Relaxed surfaces of Tl2LiFeF6 (Fm-3m)

Miller indices refer to the conventional cell with roughly a = 8.2 Å. A slab's termination, or an adsorbate's site, needn't be the most stable one. Unless it was free, the lattice is the bulk crystal's, which may come from another functional.

A (111) slab (36 F, 6 Fe, 6 Li and 12 Tl atoms, net moment 30 μB), relaxed in r2SCAN:
60
Lattice="5.8252 0 0 0 10.0896 0 0 0 28.6688" pbc="T T F"
Li 0 3.37 7.985
Tl 2.913 1.439 8.335
Tl 0 6.927 8.304
F 1.524 4.202 8.395
F 4.302 4.202 8.395
F 0 1.633 8.454
F 2.913 6.58 8.483
F 1.357 9.343 8.534
F 4.468 9.343 8.534
Fe 2.913 5.008 9.51
Fe 0 0.035 9.611
F 2.913 3.401 10.647
F 1.413 0.856 10.707
F 4.412 0.856 10.707
F 1.502 5.809 10.657
F 4.323 5.809 10.657
Tl 2.913 8.344 10.653
F 0 8.472 10.713
Tl 0 3.405 10.926
Li 2.913 1.654 11.897
Li 0 6.767 11.917
Tl 2.913 5.072 13.119
F 1.381 2.571 13.206
F 4.444 2.571 13.206
F 0 4.965 13.204
F 1.523 7.603 13.206
F 4.302 7.603 13.206
F 2.913 10.008 13.215
Tl 0 10.068 13.157
Fe 0 3.363 14.334
Fe 2.913 8.408 14.334
F 0 1.761 15.465
F 1.381 4.156 15.463
F 4.444 4.156 15.463
Tl 0 6.748 15.512
F 2.913 6.808 15.453
F 1.523 9.213 15.463
F 4.302 9.213 15.463
Tl 2.913 1.654 15.55
Li 2.913 5.073 16.771
Li 0 10.048 16.751
Tl 0 3.321 17.742
F 1.502 0.917 18.011
F 4.323 0.917 18.011
F 2.913 3.326 18.021
F 1.413 5.871 17.961
F 4.412 5.871 17.961
F 0 8.344 17.956
Tl 2.913 8.472 18.016
Fe 0 6.692 19.057
Fe 2.913 1.718 19.159
F 1.357 7.473 20.135
F 4.468 7.473 20.135
F 2.913 0.146 20.186
F 0 5.093 20.215
F 1.524 2.524 20.274
F 4.302 2.524 20.274
Tl 2.913 5.287 20.333
Tl 0 9.889 20.364
Li 0 3.357 20.684

A (111) slab (18 F, 3 Fe, 3 Li and 6 Tl atoms, net moment 14.7 μB), relaxed in r2SCAN with the first 10 atoms held:
30
Lattice="5.8252 0 0 -2.9126 5.0448 0 0 0 27.4797" pbc="T T F"
Li 2.913 1.682 11.956
Tl 0 0 13.145
F -1.385 2.564 13.204
F 1.385 2.564 13.204
F 0 4.962 13.204
Fe 0 3.363 14.334
Tl 2.913 1.682 15.523
F 0 1.764 15.465
F -1.385 4.163 15.465
F 1.385 4.163 15.465
Li 0 3.363 8.013
F 0 1.606 8.339
F -1.522 4.242 8.339
F 1.522 4.242 8.339
Tl 2.913 1.682 8.429
Fe 0 0 9.493
F 1.431 0.826 10.563
F 4.395 0.826 10.563
F 2.913 3.393 10.563
Tl 0 3.363 11.016
Li 0 0 16.92
F 1.508 0.871 17.873
F 4.317 0.871 17.873
F 2.913 3.303 17.873
Tl 0 3.363 18.143
Fe 2.913 1.682 19.055
F 2.913 0.087 20.074
F 1.532 2.479 20.074
F 4.294 2.479 20.074
Tl 0 0 20.459

A (110) slab (24 F, 4 Fe, 4 Li and 8 Tl atoms, net moment 20 μB), relaxed in r2SCAN with the first 16 atoms held:
40
Lattice="5.8252 0 0 0 8.2381 0 0 0 25.9068" pbc="T T F"
Li 2.913 0 11.497
Tl 0 2.06 11.497
F 2.913 2.161 11.497
Fe 2.913 4.119 11.497
F 2.913 6.077 11.497
Tl 0 6.179 11.497
F 1.528 4.119 12.882
F 4.297 4.119 12.882
F 1.385 0 13.025
F 4.441 0 13.025
Fe 0 0 14.41
F 0 1.958 14.41
Tl 2.913 2.06 14.41
Li 0 4.119 14.41
Tl 2.913 6.179 14.41
F 0 6.28 14.41
F 1.422 0 7.371
F 4.403 0 7.371
Tl 2.913 1.929 8.377
Tl 2.913 6.309 8.377
Fe 0 0 8.603
F 0 2.009 8.674
F 0 6.229 8.674
Li 0 4.119 9.072
F 1.423 0 10.009
F 4.402 0 10.009
F 1.544 4.119 10.097
F 4.281 4.119 10.097
F 1.369 0 15.81
F 4.457 0 15.81
F 1.489 4.119 15.898
F 4.336 4.119 15.898
Li 2.913 0 16.835
F 2.913 2.11 17.233
F 2.913 6.128 17.233
Fe 2.913 4.119 17.303
Tl 0 2.19 17.53
Tl 0 6.048 17.53
F 1.49 4.119 18.535
F 4.335 4.119 18.535

A (331) slab (36 F, 6 Fe, 6 Li and 12 Tl atoms, net moment 30 μB), relaxed in r2SCAN with the first 21 atoms held:
60
Lattice="5.8252 0 0 2.9126 12.6958 0 0 0 26.5449" pbc="T T F"
Li 2.913 0.668 11.383
F 1.528 4.995 11.785
F 4.297 4.995 11.785
F 5.825 11.261 11.878
Tl 2.913 11.359 11.855
Fe 5.825 9.355 12.327
Tl 2.913 7.35 12.8
F 5.825 7.449 12.777
F 1.385 1.019 12.87
F 4.441 1.019 12.87
Li 5.825 5.346 13.272
Tl 2.913 3.341 13.745
F 4.441 9.672 13.675
F 7.21 9.672 13.675
F 5.825 3.242 13.768
Fe 5.825 1.336 14.217
Tl 5.825 12.028 14.69
F 2.913 12.126 14.667
F 1.528 5.696 14.76
F 4.297 5.696 14.76
Li 2.913 10.023 15.162
F 4.353 12.181 7.397
F 7.297 12.181 7.397
Tl 2.913 1.777 7.892
F 5.825 1.656 8.205
Fe 2.913 12.488 8.578
Tl 5.825 10.603 8.702
F 1.532 4.433 9.149
F 4.293 4.433 9.149
F 2.913 10.543 9.142
Tl 5.825 6.443 9.67
F 1.415 0.14 9.981
F 4.41 0.14 9.981
Li 2.913 8.772 9.954
F 2.913 6.692 10.077
Fe 2.913 4.695 10.408
Tl 5.825 2.637 10.629
F 2.913 2.771 10.892
F 4.438 8.989 11.039
F 7.213 8.989 11.039
Tl 5.825 8.118 15.413
F 1.352 1.677 15.624
F 4.473 1.677 15.624
F 2.913 7.909 15.785
Fe 2.913 5.993 16.138
Tl 5.825 4.042 16.46
Li 2.913 1.798 16.603
F 2.913 4.079 16.567
F 4.4 10.424 16.635
F 7.25 10.424 16.635
F 2.913 0.019 17.488
F 1.508 6.285 17.469
F 4.317 6.285 17.469
Tl 2.913 12.661 17.739
Fe 5.825 10.782 17.99
Li 5.825 7.042 18.124
F 5.825 8.828 18.382
Tl 2.913 8.925 18.607
F 4.405 11.041 19.195
F 7.246 11.041 19.195

A (100) slab (18 F, 3 Fe, 3 Li and 6 Tl atoms, net moment 15 μB), relaxed in r2SCAN:
30
Lattice="5.8252 0 0 0 5.8252 0 0 0 26.7571" pbc="T T F"
F 2.913 2.913 7.328
Tl 2.913 0 7.366
F 1.549 1.457 9.222
F 4.276 1.457 9.222
Fe 2.913 2.913 9.184
F 1.549 4.368 9.222
F 4.276 4.368 9.222
Li 0 0 9.518
Tl 0 2.913 11.228
F 2.913 2.913 11.161
Tl 2.913 0 11.327
F 0 0 11.419
Fe 0 0 13.379
F 1.374 1.387 13.379
F 4.451 1.387 13.379
Li 2.913 2.913 13.379
F 1.374 4.438 13.379
F 4.451 4.438 13.379
F 0 0 15.338
Tl 2.913 0 15.43
Tl 0 2.913 15.529
F 2.913 2.913 15.596
Li 0 0 17.24
F 1.549 1.457 17.535
F 4.276 1.457 17.535
F 1.549 4.368 17.535
F 4.276 4.368 17.535
Fe 2.913 2.913 17.573
Tl 2.913 0 19.391
F 2.913 2.913 19.429
